Relaxed structures from a DFT study of the MnP-type NiSi(010) / 3.5 C atoms per nm² / MnP-type NiSi(010) junction

They can include metastable forms and reference structures, such as a clean host or a free molecule. Learned potentials proposed many of the starting structures, and made any amorphous part.

The stack (C2Ni55Si55), relaxed in r2SCAN under constraints:
112
Lattice="7.5596 0 0 0.6488 7.5317 0 0 0 36" pbc="T T F"
Si 1.579 0.156 6.5
Si 6.043 0.783 6.5
Ni 2.607 2.285 6.5
Ni 0.378 3.708 6.5
Si 5.683 3.921 6.5
Si 2.587 4.549 6.5
Ni 6.711 6.051 6.5
Ni 4.482 7.474 6.5
Ni 0 0 8.172
Si 4.123 1.502 8.172
Si 1.027 2.13 8.172
Ni 6.333 2.343 8.172
Ni 4.104 3.766 8.172
Si 0.668 5.268 8.172
Si 5.132 5.895 8.172
Ni 2.878 6.109 8.172
Si 1.579 0.156 9.844
Si 6.043 0.783 9.844
Ni 2.607 2.285 9.844
Ni 0.378 3.708 9.844
Si 5.683 3.921 9.844
Si 2.587 4.549 9.844
Ni 6.711 6.051 9.844
Ni 4.482 7.474 9.844
Ni 0 0.004 11.519
Si 4.123 1.508 11.511
Si 1.031 2.128 11.512
Ni 6.335 2.347 11.506
Ni 4.103 3.769 11.517
Si 0.67 5.267 11.512
Si 5.13 5.894 11.509
Ni 2.874 6.111 11.519
Si 1.572 0.165 13.193
Si 6.043 0.789 13.179
Ni 2.601 2.285 13.194
Ni 0.387 3.703 13.179
Si 5.693 3.919 13.178
Si 2.594 4.547 13.191
Ni 6.712 6.055 13.173
Ni 4.478 7.478 13.171
Si 4.132 1.519 14.831
Si 0.679 5.284 14.823
Si 5.114 5.882 14.818
Ni 7.556 0 14.863
Si 1.035 2.132 14.904
Ni 6.336 2.344 14.86
Ni 4.127 3.777 14.852
Ni 2.857 6.115 14.853
Ni 0.435 3.756 16.439
Ni 4.442 7.443 16.432
Si 6.011 0.74 16.463
Ni 2.68 2.264 16.487
Si 5.759 3.907 16.507
Si 2.598 4.53 16.523
Ni 6.682 6.028 16.5
Si 1.548 0.239 16.567
Si 3.994 1.391 18.169
C 6.01 1.561 18.17
C 6.047 3.017 18.172
Ni 4.079 3.783 18.167
Si 0.691 5.231 18.167
Si 5.103 5.96 18.168
Ni 2.869 6.142 18.173
Ni 8.162 7.457 18.169
Si 1.546 0.242 19.77
Ni 2.68 2.263 19.849
Si 5.753 3.909 19.834
Si 2.594 4.524 19.813
Ni 6.68 6.028 19.836
Si 6.01 0.738 19.876
Ni 0.429 3.751 19.888
Ni 4.44 7.443 19.908
Si 1.034 2.13 21.431
Si 4.136 1.52 21.503
Ni 6.335 2.344 21.478
Ni 4.122 3.777 21.487
Si 0.68 5.279 21.505
Si 5.112 5.874 21.514
Ni 2.853 6.112 21.48
Ni 8.204 7.529 21.473
Si 1.57 0.16 23.146
Ni 2.602 2.28 23.138
Ni 0.387 3.699 23.149
Si 2.594 4.546 23.149
Ni 4.478 7.472 23.149
Si 6.045 0.783 23.156
Si 5.69 3.915 23.161
Ni 6.714 6.048 23.153
Si 4.124 1.5 24.821
Si 1.028 2.127 24.821
Ni 6.334 2.34 24.821
Ni 4.105 3.763 24.821
Si 0.669 5.266 24.821
Si 5.132 5.893 24.821
Ni 2.879 6.106 24.821
Ni 0.65 7.529 24.821
Si 1.58 0.153 26.493
Si 6.044 0.78 26.493
Ni 2.607 2.283 26.493
Ni 0.378 3.705 26.493
Si 5.684 3.919 26.493
Si 2.588 4.546 26.493
Ni 6.712 6.048 26.493
Ni 4.482 7.471 26.493
Si 4.124 1.5 28.165
Si 1.028 2.127 28.165
Ni 6.334 2.34 28.165
Ni 4.105 3.763 28.165
Si 0.669 5.266 28.165
Si 5.132 5.893 28.165
Ni 2.879 6.106 28.165
Ni 0.65 7.529 28.165

The stack (C2Ni55Si55), relaxed in r2SCAN under constraints:
112
Lattice="7.5596 0 0 0.6488 7.5317 0 0 0 36" pbc="T T F"
Si 1.579 0.156 6.5
Si 6.043 0.783 6.5
Ni 2.607 2.285 6.5
Ni 0.378 3.708 6.5
Si 5.683 3.921 6.5
Si 2.587 4.549 6.5
Ni 6.711 6.051 6.5
Ni 4.482 7.474 6.5
Ni 0 0 8.172
Si 4.123 1.502 8.172
Si 1.027 2.13 8.172
Ni 6.333 2.343 8.172
Ni 4.104 3.766 8.172
Si 0.668 5.268 8.172
Si 5.132 5.895 8.172
Ni 2.878 6.109 8.172
Si 1.579 0.156 9.844
Si 6.043 0.783 9.844
Ni 2.607 2.285 9.844
Ni 0.378 3.708 9.844
Si 5.683 3.921 9.844
Si 2.587 4.549 9.844
Ni 6.711 6.051 9.844
Ni 4.482 7.474 9.844
Ni 7.554 0.008 11.525
Si 4.135 1.503 11.507
Si 1.026 2.132 11.508
Ni 6.332 2.35 11.514
Ni 4.107 3.767 11.523
Si 0.664 5.27 11.513
Si 5.131 5.89 11.509
Ni 2.875 6.11 11.511
Si 1.587 0.171 13.169
Si 6.029 0.807 13.203
Ni 2.612 2.28 13.18
Ni 0.376 3.699 13.186
Si 5.693 3.908 13.198
Si 2.586 4.54 13.17
Ni 6.703 6.061 13.18
Ni 4.486 7.474 13.168
Ni 0.003 0.013 14.825
Ni 4.105 3.759 14.839
Si 0.675 5.292 14.81
Ni 2.89 6.128 14.806
Si 4.098 1.48 14.88
Si 1.04 2.123 14.862
Si 5.132 5.934 14.871
Ni 6.311 2.313 14.953
Si 2.546 4.574 16.433
Si 1.603 0.154 16.49
Ni 0.378 3.705 16.452
Si 5.683 3.928 16.505
Ni 6.733 6.045 16.502
Ni 2.596 2.292 16.614
Ni 4.499 7.48 16.614
Si 6.067 0.797 16.653
C 4.837 1.12 18.138
C 3.787 1.982 18.141
Si 0.737 2.137 18.141
Ni 4.027 3.829 18.143
Si 0.668 5.203 18.141
Si 5.13 5.825 18.141
Ni 2.856 6.088 18.141
Ni 0.712 7.459 18.141
Si 6.065 0.795 19.627
Ni 2.596 2.291 19.668
Ni 4.499 7.482 19.665
Si 1.604 0.153 19.793
Ni 0.378 3.705 19.83
Si 5.684 3.929 19.778
Si 2.545 4.573 19.848
Ni 6.732 6.044 19.781
Ni 6.31 2.313 21.327
Si 4.104 1.479 21.398
Si 1.038 2.118 21.416
Ni 4.105 3.759 21.443
Si 5.13 5.929 21.407
Ni 0.002 0.012 21.455
Si 0.679 5.291 21.47
Ni 2.888 6.127 21.476
Si 1.585 0.166 23.115
Si 6.033 0.805 23.082
Ni 2.614 2.277 23.09
Ni 0.378 3.695 23.089
Si 5.692 3.903 23.091
Si 2.589 4.539 23.112
Ni 6.706 6.057 23.093
Ni 4.488 7.47 23.103
Si 4.124 1.501 24.767
Si 1.028 2.128 24.767
Ni 6.334 2.342 24.767
Ni 4.105 3.765 24.767
Si 0.669 5.267 24.767
Si 5.133 5.894 24.767
Ni 2.879 6.108 24.767
Ni 0.65 7.53 24.767
Si 1.58 0.154 26.439
Si 6.044 0.782 26.439
Ni 2.608 2.284 26.439
Ni 0.379 3.707 26.439
Si 5.684 3.92 26.439
Si 2.588 4.548 26.439
Ni 6.712 6.05 26.439
Ni 4.483 7.473 26.439
Si 4.124 1.501 28.111
Si 1.028 2.128 28.111
Ni 6.334 2.342 28.111
Ni 4.105 3.765 28.111
Si 0.669 5.267 28.111
Si 5.133 5.894 28.111
Ni 2.879 6.108 28.111
Ni 0.65 7.53 28.111

The stack (C2Ni55Si55), relaxed in r2SCAN under constraints:
112
Lattice="7.5596 0 0 0.6488 7.5317 0 0 0 36" pbc="T T F"
Si 1.579 0.156 6.5
Si 6.043 0.783 6.5
Ni 2.607 2.285 6.5
Ni 0.378 3.708 6.5
Si 5.683 3.921 6.5
Si 2.587 4.549 6.5
Ni 6.711 6.051 6.5
Ni 4.482 7.474 6.5
Ni 0 0 8.172
Si 4.123 1.502 8.172
Si 1.027 2.13 8.172
Ni 6.333 2.343 8.172
Ni 4.104 3.766 8.172
Si 0.668 5.268 8.172
Si 5.132 5.895 8.172
Ni 2.878 6.109 8.172
Si 1.579 0.156 9.844
Si 6.043 0.783 9.844
Ni 2.607 2.285 9.844
Ni 0.378 3.708 9.844
Si 5.683 3.921 9.844
Si 2.587 4.549 9.844
Ni 6.711 6.051 9.844
Ni 4.482 7.474 9.844
Si 4.113 1.501 11.515
Si 1.039 2.134 11.522
Ni 6.338 2.359 11.492
Ni 4.1 3.765 11.525
Si 0.672 5.261 11.516
Si 5.12 5.892 11.509
Ni 2.872 6.108 11.532
Ni 0.658 7.529 11.513
Si 6.048 0.795 13.112
Si 1.558 0.157 13.212
Ni 2.619 2.258 13.204
Ni 0.379 3.706 13.174
Si 5.678 3.906 13.204
Si 2.577 4.517 13.195
Ni 6.693 6.05 13.165
Ni 4.482 7.478 13.207
Ni 6.385 2.353 14.814
Si 5.094 5.891 14.844
Ni 2.845 6.103 14.82
Ni 7.471 0.045 14.89
Si 1.053 2.131 14.885
Ni 4.127 3.711 14.897
Si 0.648 5.287 14.852
Si 4.178 1.378 14.966
C 5.763 0.695 15.837
Si 1.721 0.116 16.529
Ni 2.673 2.244 16.528
Ni 0.406 3.723 16.527
Si 5.734 3.995 16.529
Si 2.593 4.568 16.529
Ni 6.625 6.235 16.528
C 5.766 0.699 17.221
Si 4.178 1.378 18.091
Ni 7.472 0.045 18.168
Si 1.056 2.13 18.171
Ni 6.388 2.353 18.243
Ni 4.128 3.71 18.161
Si 0.648 5.286 18.205
Si 5.096 5.89 18.212
Ni 2.846 6.104 18.237
Si 1.558 0.153 19.848
Ni 4.482 7.478 19.849
Ni 2.621 2.256 19.854
Ni 0.38 3.705 19.884
Si 5.679 3.899 19.857
Si 2.582 4.515 19.863
Ni 6.694 6.048 19.892
Si 6.057 0.793 19.951
Si 4.119 1.498 21.541
Si 1.04 2.129 21.534
Ni 4.103 3.761 21.539
Si 0.676 5.259 21.539
Si 5.121 5.886 21.541
Ni 2.875 6.105 21.53
Ni 6.341 2.353 21.581
Ni 0.663 7.525 21.556
Si 1.589 0.152 23.22
Si 6.039 0.775 23.221
Ni 2.612 2.28 23.21
Ni 0.383 3.704 23.216
Si 5.682 3.927 23.22
Si 2.59 4.548 23.212
Ni 6.715 6.044 23.204
Ni 4.486 7.465 23.212
Si 4.126 1.499 24.884
Si 1.03 2.127 24.884
Ni 6.336 2.34 24.884
Ni 4.107 3.763 24.884
Si 0.671 5.265 24.884
Si 5.134 5.893 24.884
Ni 2.881 6.106 24.884
Ni 0.652 7.529 24.884
Si 1.582 0.153 26.556
Si 6.046 0.78 26.556
Ni 2.609 2.282 26.556
Ni 0.38 3.705 26.556
Si 5.686 3.919 26.556
Si 2.59 4.546 26.556
Ni 6.714 6.048 26.556
Ni 4.484 7.471 26.556
Si 4.126 1.499 28.228
Si 1.03 2.127 28.228
Ni 6.336 2.34 28.228
Ni 4.107 3.763 28.228
Si 0.671 5.265 28.228
Si 5.134 5.893 28.228
Ni 2.881 6.106 28.228
Ni 0.652 7.529 28.228

The stack (C2Ni55Si55), relaxed in r2SCAN under constraints:
112
Lattice="7.5596 0 0 0.6488 7.5317 0 0 0 36" pbc="T T F"
Si 1.579 0.156 6.5
Si 6.043 0.783 6.5
Ni 2.607 2.285 6.5
Ni 0.378 3.708 6.5
Si 5.683 3.921 6.5
Si 2.587 4.549 6.5
Ni 6.711 6.051 6.5
Ni 4.482 7.474 6.5
Ni 0 0 8.172
Si 4.123 1.502 8.172
Si 1.027 2.13 8.172
Ni 6.333 2.343 8.172
Ni 4.104 3.766 8.172
Si 0.668 5.268 8.172
Si 5.132 5.895 8.172
Ni 2.878 6.109 8.172
Si 1.579 0.156 9.844
Si 6.043 0.783 9.844
Ni 2.607 2.285 9.844
Ni 0.378 3.708 9.844
Si 5.683 3.921 9.844
Si 2.587 4.549 9.844
Ni 6.711 6.051 9.844
Ni 4.482 7.474 9.844
Ni 7.554 0.005 11.522
Si 4.132 1.503 11.506
Si 1.026 2.132 11.511
Ni 6.332 2.352 11.513
Ni 4.103 3.767 11.517
Si 0.663 5.269 11.515
Si 5.132 5.891 11.51
Ni 2.877 6.11 11.512
Si 1.583 0.16 13.172
Si 6.02 0.798 13.183
Ni 2.617 2.276 13.179
Ni 0.379 3.704 13.187
Si 5.688 3.927 13.185
Si 2.588 4.535 13.174
Ni 6.701 6.06 13.188
Ni 4.482 7.472 13.172
Ni 7.543 0.02 14.816
Ni 4.119 3.751 14.848
Si 0.677 5.302 14.824
Ni 2.883 6.106 14.813
Si 4.108 1.473 14.886
Si 1.051 2.111 14.851
Ni 6.333 2.337 14.872
Si 5.122 5.961 14.885
Ni 0.395 3.693 16.426
Si 1.553 0.116 16.477
Si 5.734 3.947 16.453
Si 2.584 4.512 16.457
Ni 6.707 6.122 16.526
Si 6.05 0.926 16.647
Ni 2.583 2.228 16.632
Ni 4.433 7.508 16.64
C 3.725 1.566 18.126
C 5.107 1.769 18.128
Si 0.733 2.154 18.129
Ni 4.207 3.63 18.129
Si 0.673 5.205 18.128
Si 5.105 5.796 18.128
Ni 2.853 6.047 18.129
Ni 0.677 7.486 18.128
Si 6.053 0.928 19.608
Ni 2.583 2.229 19.624
Ni 4.436 7.513 19.61
Ni 6.707 6.123 19.73
Si 1.556 0.117 19.779
Ni 0.396 3.694 19.831
Si 5.734 3.949 19.806
Si 2.584 4.512 19.8
Ni 7.544 0.02 21.438
Si 4.114 1.473 21.366
Si 1.05 2.108 21.402
Ni 6.333 2.337 21.385
Ni 4.119 3.752 21.408
Si 0.681 5.302 21.431
Si 5.123 5.958 21.369
Ni 2.883 6.106 21.442
Si 1.582 0.156 23.086
Si 6.025 0.795 23.075
Ni 2.619 2.273 23.067
Ni 0.381 3.701 23.063
Si 5.688 3.923 23.078
Si 2.591 4.534 23.084
Ni 6.705 6.057 23.063
Ni 4.484 7.469 23.073
Ni 0.001 0 24.743
Si 4.125 1.502 24.743
Si 1.029 2.13 24.743
Ni 6.335 2.343 24.743
Ni 4.106 3.766 24.743
Si 0.669 5.268 24.743
Si 5.133 5.895 24.743
Ni 2.879 6.109 24.743
Si 1.581 0.156 26.415
Si 6.044 0.783 26.415
Ni 2.608 2.285 26.415
Ni 0.379 3.708 26.415
Si 5.685 3.921 26.415
Si 2.589 4.549 26.415
Ni 6.712 6.051 26.415
Ni 4.483 7.474 26.415
Ni 0.001 0 28.087
Si 4.125 1.502 28.087
Si 1.029 2.13 28.087
Ni 6.335 2.343 28.087
Ni 4.106 3.766 28.087
Si 0.669 5.268 28.087
Si 5.133 5.895 28.087
Ni 2.879 6.109 28.087

The stack (C2Ni55Si55), relaxed in r2SCAN under constraints:
112
Lattice="7.5596 0 0 0.6488 7.5317 0 0 0 36" pbc="T T F"
Si 1.579 0.156 6.5
Si 6.043 0.783 6.5
Ni 2.607 2.285 6.5
Ni 0.378 3.708 6.5
Si 5.683 3.921 6.5
Si 2.587 4.549 6.5
Ni 6.711 6.051 6.5
Ni 4.482 7.474 6.5
Ni 0 0 8.172
Si 4.123 1.502 8.172
Si 1.027 2.13 8.172
Ni 6.333 2.343 8.172
Ni 4.104 3.766 8.172
Si 0.668 5.268 8.172
Si 5.132 5.895 8.172
Ni 2.878 6.109 8.172
Si 1.579 0.156 9.844
Si 6.043 0.783 9.844
Ni 2.607 2.285 9.844
Ni 0.378 3.708 9.844
Si 5.683 3.921 9.844
Si 2.587 4.549 9.844
Ni 6.711 6.051 9.844
Ni 4.482 7.474 9.844
Si 4.126 1.504 11.507
Si 1.019 2.143 11.513
Ni 6.332 2.344 11.513
Ni 4.098 3.772 11.516
Si 0.669 5.248 11.529
Si 5.129 5.891 11.499
Ni 2.875 6.112 11.519
Ni 0.652 7.526 11.504
Ni 2.609 2.299 13.147
Si 1.574 0.167 13.187
Si 6.035 0.754 13.155
Ni 0.405 3.708 13.243
Si 5.708 3.929 13.159
Si 2.568 4.557 13.191
Ni 6.717 6.016 13.159
Ni 4.482 7.481 13.176
Ni 7.515 0.02 14.75
Si 4.103 1.508 14.83
Ni 6.356 2.346 14.8
Ni 4.133 3.761 14.804
Si 5.089 5.875 14.76
Ni 2.868 6.125 14.79
Si 1.081 2.004 14.866
Si 0.673 5.352 14.994
Si 6.051 0.851 16.465
Ni 2.658 2.326 16.461
Ni 0.433 3.582 16.467
Si 5.748 3.955 16.464
Si 2.622 4.589 16.465
C 5.945 6.049 16.462
C 7.37 6.589 16.462
Ni 4.505 7.513 16.464
Si 0.669 5.355 17.934
Si 4.099 1.508 18.099
Si 1.084 2.002 18.062
Ni 6.355 2.345 18.131
Ni 4.132 3.761 18.121
Ni 2.868 6.123 18.142
Ni 7.515 0.022 18.177
Si 5.091 5.874 18.166
Si 1.571 0.162 19.747
Ni 0.404 3.707 19.686
Si 2.575 4.553 19.744
Si 6.039 0.75 19.777
Ni 2.61 2.297 19.785
Si 5.704 3.92 19.776
Ni 6.715 6.013 19.766
Ni 4.481 7.479 19.752
Si 4.129 1.499 21.421
Si 1.017 2.135 21.411
Ni 6.333 2.335 21.426
Ni 4.101 3.767 21.43
Si 0.67 5.247 21.396
Si 5.132 5.886 21.428
Ni 2.879 6.108 21.417
Ni 0.653 7.521 21.437
Si 1.583 0.153 23.092
Si 6.04 0.774 23.095
Ni 2.606 2.28 23.079
Ni 0.38 3.699 23.082
Si 5.689 3.92 23.091
Si 2.581 4.549 23.087
Ni 6.719 6.042 23.09
Ni 4.484 7.466 23.086
Si 4.123 1.497 24.756
Si 1.027 2.124 24.756
Ni 6.333 2.338 24.756
Ni 4.104 3.76 24.756
Si 0.668 5.263 24.756
Si 5.132 5.89 24.756
Ni 2.878 6.104 24.756
Ni 0.649 7.526 24.756
Si 1.579 0.15 26.428
Si 6.043 0.778 26.428
Ni 2.607 2.28 26.428
Ni 0.377 3.703 26.428
Si 5.683 3.916 26.428
Si 2.587 4.543 26.428
Ni 6.711 6.046 26.428
Ni 4.482 7.469 26.428
Si 4.123 1.497 28.1
Si 1.027 2.124 28.1
Ni 6.333 2.338 28.1
Ni 4.104 3.76 28.1
Si 0.668 5.263 28.1
Si 5.132 5.89 28.1
Ni 2.878 6.104 28.1
Ni 0.649 7.526 28.1

The stack (C2Ni56Si56), relaxed in r2SCAN under constraints:
114
Lattice="7.5596 0 0 0.6488 7.5317 0 0 0 36" pbc="T T F"
Si 1.579 0.156 6.5
Si 6.043 0.783 6.5
Ni 2.607 2.285 6.5
Ni 0.378 3.708 6.5
Si 5.683 3.921 6.5
Si 2.587 4.549 6.5
Ni 6.711 6.051 6.5
Ni 4.482 7.474 6.5
Ni 0 0 8.172
Si 4.123 1.502 8.172
Si 1.027 2.13 8.172
Ni 6.333 2.343 8.172
Ni 4.104 3.766 8.172
Si 0.668 5.268 8.172
Si 5.132 5.895 8.172
Ni 2.878 6.109 8.172
Si 1.579 0.156 9.844
Si 6.043 0.783 9.844
Ni 2.607 2.285 9.844
Ni 0.378 3.708 9.844
Si 5.683 3.921 9.844
Si 2.587 4.549 9.844
Ni 6.711 6.051 9.844
Ni 4.482 7.474 9.844
Ni 7.556 0.009 11.519
Si 4.139 1.495 11.5
Si 1.033 2.116 11.495
Ni 6.327 2.343 11.519
Ni 4.104 3.772 11.525
Si 0.679 5.287 11.493
Si 5.117 5.884 11.497
Ni 2.868 6.113 11.531
Ni 2.673 2.301 13.145
Ni 0.384 3.707 13.103
Si 1.578 0.147 13.203
Si 6.009 0.754 13.177
Si 5.673 3.926 13.22
Si 2.625 4.557 13.244
Ni 6.68 6.048 13.168
Ni 4.469 7.458 13.183
Si 1.077 2.094 14.657
Si 0.645 5.348 14.701
Ni 6.271 2.28 14.774
Si 4.091 1.49 14.914
Si 5.135 5.982 14.914
Ni 2.864 6.131 14.925
Ni 0.02 0.048 14.959
Ni 4.171 3.806 14.97
C 7.635 4.49 16.239
Ni 0.253 2.481 16.642
Si 5.823 3.836 16.644
Si 1.589 0.193 16.69
Si 6.042 0.878 16.684
Ni 2.731 2.264 16.69
Si 2.905 4.663 16.722
Ni 6.648 6.169 16.672
Ni 4.507 7.506 16.679
C 1.133 4.242 17.154
Ni 0.069 0.027 18.428
Si 4.12 1.499 18.448
Ni 4.235 3.819 18.408
Si 5.238 5.954 18.433
Ni 6.292 2.305 18.542
Ni 3.015 6.211 18.483
Si 1.063 2.173 18.658
Si 0.866 5.315 18.67
Si 5.754 3.918 20.15
Ni 6.782 6.045 20.138
Si 1.658 0.185 20.154
Si 6.085 0.777 20.172
Ni 2.7 2.336 20.173
Si 2.75 4.599 20.154
Ni 4.556 7.48 20.181
Ni 0.453 3.738 20.281
Ni 0.079 0.032 21.834
Si 4.205 1.517 21.842
Ni 4.187 3.786 21.845
Si 5.222 5.907 21.841
Si 1.115 2.137 21.862
Ni 6.405 2.352 21.862
Si 0.766 5.321 21.87
Ni 2.966 6.143 21.86
Si 1.658 0.18 23.523
Si 6.119 0.799 23.523
Ni 2.693 2.302 23.522
Ni 0.463 3.728 23.504
Si 5.764 3.944 23.517
Si 2.672 4.569 23.521
Ni 6.795 6.072 23.518
Ni 4.563 7.49 23.515
Ni 0.081 0.02 25.187
Si 4.204 1.522 25.187
Si 1.108 2.15 25.187
Ni 6.414 2.363 25.187
Ni 4.185 3.786 25.187
Si 0.749 5.288 25.187
Si 5.213 5.915 25.187
Ni 2.959 6.129 25.187
Si 1.66 0.176 26.859
Si 6.124 0.803 26.859
Ni 2.688 2.305 26.859
Ni 0.459 3.728 26.859
Si 5.764 3.941 26.859
Si 2.668 4.569 26.859
Ni 6.792 6.071 26.859
Ni 4.563 7.494 26.859
Ni 0.081 0.02 28.531
Si 4.204 1.522 28.531
Si 1.108 2.15 28.531
Ni 6.414 2.363 28.531
Ni 4.185 3.786 28.531
Si 0.749 5.288 28.531
Si 5.213 5.915 28.531
Ni 2.959 6.129 28.531

The stack (C2Ni55Si55), relaxed in r2SCAN under constraints:
112
Lattice="7.5596 0 0 0.6488 7.5317 0 0 0 36" pbc="T T F"
Si 1.579 0.156 6.5
Si 6.043 0.783 6.5
Ni 2.607 2.285 6.5
Ni 0.378 3.708 6.5
Si 5.683 3.921 6.5
Si 2.587 4.549 6.5
Ni 6.711 6.051 6.5
Ni 4.482 7.474 6.5
Ni 0 0 8.172
Si 4.123 1.502 8.172
Si 1.027 2.13 8.172
Ni 6.333 2.343 8.172
Ni 4.104 3.766 8.172
Si 0.668 5.268 8.172
Si 5.132 5.895 8.172
Ni 2.878 6.109 8.172
Si 1.579 0.156 9.844
Si 6.043 0.783 9.844
Ni 2.607 2.285 9.844
Ni 0.378 3.708 9.844
Si 5.683 3.921 9.844
Si 2.587 4.549 9.844
Ni 6.711 6.051 9.844
Ni 4.482 7.474 9.844
Ni 0.002 0 11.519
Si 4.114 1.504 11.511
Si 1.028 2.129 11.514
Ni 6.334 2.348 11.516
Ni 4.1 3.765 11.501
Si 0.677 5.249 11.52
Si 5.118 5.903 11.5
Ni 2.869 6.112 11.529
Ni 6.719 6.039 13.119
Si 1.566 0.167 13.212
Si 6.011 0.776 13.155
Ni 2.597 2.276 13.198
Ni 0.399 3.691 13.232
Si 5.713 3.943 13.15
Si 2.6 4.515 13.175
Ni 4.481 7.503 13.192
Ni 2.918 6.112 14.715
Si 0.954 2.007 14.835
Ni 4.177 3.844 14.802
Si 5.179 5.93 14.812
Ni 8.093 7.519 14.751
Si 4.064 1.573 14.88
Ni 6.277 2.336 14.855
Si 0.742 5.303 14.854
Si 6.11 0.743 16.513
C 3.107 1.621 16.514
C 1.736 1.941 16.515
Ni 0.473 3.752 16.51
Si 5.709 3.938 16.513
Si 2.711 4.782 16.511
Ni 6.755 6.03 16.511
Ni 4.555 7.351 16.513
Si 4.064 1.568 18.149
Si 0.953 2.005 18.193
Ni 6.276 2.334 18.175
Ni 4.177 3.84 18.222
Si 0.738 5.299 18.172
Si 5.178 5.929 18.212
Ni 2.916 6.105 18.313
Ni 8.092 7.517 18.274
Si 1.562 0.159 19.818
Ni 2.595 2.271 19.83
Ni 0.396 3.688 19.795
Ni 4.479 7.499 19.835
Si 6.014 0.77 19.875
Si 5.709 3.935 19.881
Si 2.603 4.508 19.854
Ni 6.717 6.034 19.906
Si 4.114 1.5 21.516
Si 1.028 2.121 21.511
Ni 6.335 2.34 21.518
Ni 4.102 3.758 21.539
Si 0.678 5.243 21.504
Si 5.116 5.895 21.523
Ni 2.87 6.104 21.502
Ni 0.652 7.523 21.518
Si 1.58 0.149 23.185
Si 6.04 0.775 23.184
Ni 2.606 2.279 23.188
Ni 0.381 3.697 23.185
Si 5.689 3.914 23.192
Si 2.584 4.548 23.184
Ni 6.712 6.041 23.178
Ni 4.48 7.465 23.185
Si 4.121 1.496 24.853
Si 1.025 2.123 24.853
Ni 6.331 2.337 24.853
Ni 4.102 3.759 24.853
Si 0.666 5.262 24.853
Si 5.13 5.889 24.853
Ni 2.876 6.102 24.853
Ni 8.206 7.525 24.853
Si 1.577 0.149 26.525
Si 6.041 0.777 26.525
Ni 2.605 2.279 26.525
Ni 0.376 3.702 26.525
Si 5.681 3.915 26.525
Si 2.585 4.542 26.525
Ni 6.709 6.045 26.525
Ni 4.48 7.467 26.525
Si 4.121 1.496 28.197
Si 1.025 2.123 28.197
Ni 6.331 2.337 28.197
Ni 4.102 3.759 28.197
Si 0.666 5.262 28.197
Si 5.13 5.889 28.197
Ni 2.876 6.102 28.197
Ni 8.206 7.525 28.197

The stack (C2Ni56Si56), relaxed in r2SCAN under constraints:
114
Lattice="7.5596 0 0 0.6488 7.5317 0 0 0 36" pbc="T T F"
Si 1.579 0.156 6.5
Si 6.043 0.783 6.5
Ni 2.607 2.285 6.5
Ni 0.378 3.708 6.5
Si 5.683 3.921 6.5
Si 2.587 4.549 6.5
Ni 6.711 6.051 6.5
Ni 4.482 7.474 6.5
Ni 0 0 8.172
Si 4.123 1.502 8.172
Si 1.027 2.13 8.172
Ni 6.333 2.343 8.172
Ni 4.104 3.766 8.172
Si 0.668 5.268 8.172
Si 5.132 5.895 8.172
Ni 2.878 6.109 8.172
Si 1.579 0.156 9.844
Si 6.043 0.783 9.844
Ni 2.607 2.285 9.844
Ni 0.378 3.708 9.844
Si 5.683 3.921 9.844
Si 2.587 4.549 9.844
Ni 6.711 6.051 9.844
Ni 4.482 7.474 9.844
Ni 0.006 0.002 11.525
Si 4.122 1.496 11.522
Si 1.018 2.122 11.501
Ni 6.329 2.349 11.504
Ni 4.098 3.771 11.518
Si 0.685 5.262 11.506
Si 5.123 5.902 11.513
Ni 2.876 6.116 11.512
Ni 6.728 6.046 13.144
Si 1.596 0.131 13.209
Si 6.035 0.8 13.18
Ni 2.592 2.299 13.158
Ni 0.379 3.702 13.175
Si 5.686 3.916 13.18
Si 2.582 4.565 13.199
Ni 4.493 7.476 13.214
Si 4.125 1.604 14.782
Si 5.209 5.828 14.83
Ni 8.169 7.513 14.81
Si 1.033 2.147 14.851
Ni 6.34 2.363 14.877
Ni 4.092 3.797 14.884
Si 0.661 5.229 14.88
Ni 2.874 6.051 14.884
Ni 3.929 0.008 16.2
Si 6.046 0.73 16.539
Si 1.229 0.297 16.598
Ni 2.485 2.251 16.634
Ni 0.38 3.693 16.611
Si 5.633 3.816 16.619
Ni 6.745 5.94 16.58
Si 2.604 4.563 16.72
C 3.052 6.493 16.987
C 4.105 6.874 17.997
Si 3.905 1.272 18.264
Si 0.875 2.02 18.365
Ni 6.128 2.143 18.373
Ni 4.024 3.585 18.351
Si 0.462 5.106 18.445
Si 5.28 5.539 18.386
Ni 7.972 7.428 18.404
Ni 2.579 5.829 18.785
Si 5.847 0.607 20.104
Ni 2.416 2.039 20.1
Ni 7.728 3.473 20.108
Si 5.475 3.689 20.134
Ni 4.283 7.317 20.1
Si 1.299 0.008 20.154
Si 2.383 4.232 20.202
Ni 6.547 5.855 20.174
Si 3.926 1.271 21.785
Si 0.823 1.92 21.804
Ni 6.129 2.134 21.809
Ni 3.917 3.538 21.826
Si 0.474 5.037 21.804
Si 4.912 5.705 21.775
Ni 2.664 5.892 21.77
Ni 7.989 7.322 21.841
Si 5.824 0.574 23.478
Ni 2.41 2.065 23.466
Ni 7.739 3.487 23.48
Si 5.49 3.714 23.484
Si 2.386 4.341 23.462
Ni 6.502 5.834 23.459
Ni 4.281 7.252 23.472
Si 2.034 7.465 23.471
Si 3.921 1.287 25.14
Si 0.825 1.915 25.14
Ni 6.131 2.128 25.14
Ni 3.902 3.551 25.14
Si 0.466 5.053 25.14
Si 4.929 5.681 25.14
Ni 2.675 5.894 25.14
Ni 8.006 7.317 25.14
Si 5.84 0.568 26.812
Ni 2.404 2.07 26.812
Ni 7.735 3.493 26.812
Si 5.481 3.707 26.812
Si 2.385 4.334 26.812
Ni 6.508 5.836 26.812
Ni 4.279 7.259 26.812
Si 2.025 7.472 26.812
Si 3.921 1.287 28.484
Si 0.825 1.915 28.484
Ni 6.131 2.128 28.484
Ni 3.902 3.551 28.484
Si 0.466 5.053 28.484
Si 4.929 5.681 28.484
Ni 2.675 5.894 28.484
Ni 8.006 7.317 28.484
